Relaxed surfaces of LaMg2Bi2 (P-3m1)

Miller indices refer to the conventional cell with roughly a = 4.7 Å, c = 7.5 Å. A slab's termination, or an adsorbate's site, needn't be the most stable one. Unless it was free, the lattice is the bulk crystal's, which may come from another functional.

A (01-11) slab (8 Bi, 4 La and 8 Mg atoms), relaxed in r2SCAN+rVV10:
20
Lattice="4.7849 0 0 -2.3924 8.7321 0 0 0 28.7972" pbc="T T F"
Mg 2.392 5.134 8.397
Bi 0 6.588 8.471
Bi 2.392 2.373 8.926
La 0 0.168 9.238
Mg 0 3.684 10.057
Mg 0 6.914 11.387
Bi 2.392 8.321 12.362
La 2.392 1.978 12.463
Bi 0 4.342 12.904
Mg 2.392 5.719 13.653
Mg 0 0.18 15.144
Bi 2.392 1.557 15.893
La 0 3.921 16.334
Bi 2.392 6.31 16.436
Mg 0 7.717 17.41
Mg 2.392 2.216 18.74
La 2.392 5.731 19.559
Bi 0 3.526 19.871
Bi 0 8.043 20.326
Mg 0 0.766 20.401

A (11-21) slab (12 Bi, 6 La and 12 Mg atoms), relaxed in r2SCAN+rVV10:
30
Lattice="8.2876 0 0 4.1438 8.05 0 0 0 28.7205" pbc="T T F"
Bi 5.598 5.6 8.054
Mg 4.277 2.992 8.426
La 8.18 7.332 8.879
Bi 6.832 1.15 9.035
Mg 1.498 1.92 9.177
Mg 6.974 3.963 9.979
Bi 9.736 4.793 10.281
La 4.12 6.627 10.778
Bi 2.732 0.431 11.594
Mg 5.575 1.308 11.658
Mg 2.721 3.261 12.373
Bi 5.506 4.124 12.619
La 8.301 5.885 13.207
Bi 11.063 7.757 13.74
Mg 1.391 0.541 14.13
Mg 6.897 2.532 14.591
Bi 9.656 3.366 14.98
La 4.13 5.238 15.513
Bi 6.926 6.999 16.101
Mg 9.71 7.862 16.348
Mg 2.712 1.765 17.062
Bi 5.555 2.642 17.126
La 8.312 4.495 17.943
Bi 10.983 6.33 18.439
Mg 5.458 7.16 18.742
Mg 6.789 1.153 19.544
Bi 1.455 1.923 19.686
La 4.252 3.791 19.841
Mg 4.01 0.081 20.295
Bi 6.834 5.522 20.667

A (0001) slab (4 Bi, 2 La and 4 Mg atoms), relaxed in r2SCAN+rVV10:
10
Lattice="4.7849 0 0 -2.3924 4.1438 0 0 0 28.9077" pbc="T T F"
Mg 0 2.763 8.102
Bi 2.392 1.381 8.51
La 0 0 10.57
Bi 0 2.763 12.53
Mg 2.392 1.381 13.409
Mg 0 2.763 15.498
Bi 2.392 1.381 16.378
La 0 0 18.338
Bi 0 2.763 20.397
Mg 2.392 1.381 20.806

A (01-13) slab (12 Bi, 6 La and 12 Mg atoms), relaxed in r2SCAN+rVV10:
30
Lattice="4.7849 0 0 -2.3924 14.6157 0 0 0 28.3798" pbc="T T F"
Bi 2.392 2.168 7.813
Mg 0 3.72 8.136
La 0 0.193 8.889
Mg 2.392 10.597 9.268
Bi 0 12.464 9.45
Mg 2.392 7.687 9.494
Bi 0 5.936 9.949
La 2.392 3.695 10.888
Mg 0 14.276 11.77
Bi 0 1.401 11.88
Mg 0 10.876 11.938
Bi 2.392 9.206 12.218
La 0 7.107 13.062
Mg 0 3.277 14.076
Bi 2.392 4.922 14.078
Bi 0 12.701 14.302
Mg 2.392 14.345 14.304
La 2.392 10.516 15.318
Bi 0 8.417 16.162
Mg 2.392 6.746 16.441
Bi 0 1.606 16.5
Mg 2.392 3.347 16.609
La 0 13.928 17.492
Bi 2.392 11.687 18.431
Bi 2.392 5.158 18.93
Mg 0 9.936 18.886
Mg 0 7.026 19.111
La 0 2.814 19.491
Mg 2.392 13.903 20.243
Bi 2.392 0.839 20.567

A (01-12) slab (12 Bi, 6 La and 12 Mg atoms), relaxed in r2SCAN+rVV10:
30
Lattice="4.7849 0 0 0 11.3032 0 0 0 30.6924" pbc="T T F"
Mg 0 4.258 7.829
Bi 2.392 2.428 7.874
Mg 0 7.233 8.029
La 0 0.273 8.397
Bi 2.392 9.098 8.523
Bi 0 5.385 10.716
Mg 2.392 7.081 10.686
La 2.392 3.173 11.101
Mg 2.392 10.41 11.143
Bi 0 0.767 11.608
Bi 2.392 8.411 13.351
Mg 0 10.005 13.724
La 0 6.148 13.991
Mg 0 2.169 14.139
Bi 2.392 3.772 14.436
Bi 0 0.116 16.257
Mg 2.392 1.72 16.554
La 2.392 9.043 16.702
Mg 2.392 5.186 16.969
Bi 0 6.781 17.342
Bi 2.392 3.121 19.084
Mg 0 4.781 19.55
La 0 0.716 19.591
Mg 0 8.111 20.007
Bi 2.392 9.806 19.977
Bi 0 6.093 22.17
La 2.392 3.615 22.295
Mg 2.392 7.959 22.663
Bi 0 1.46 22.818
Mg 2.392 10.934 22.864
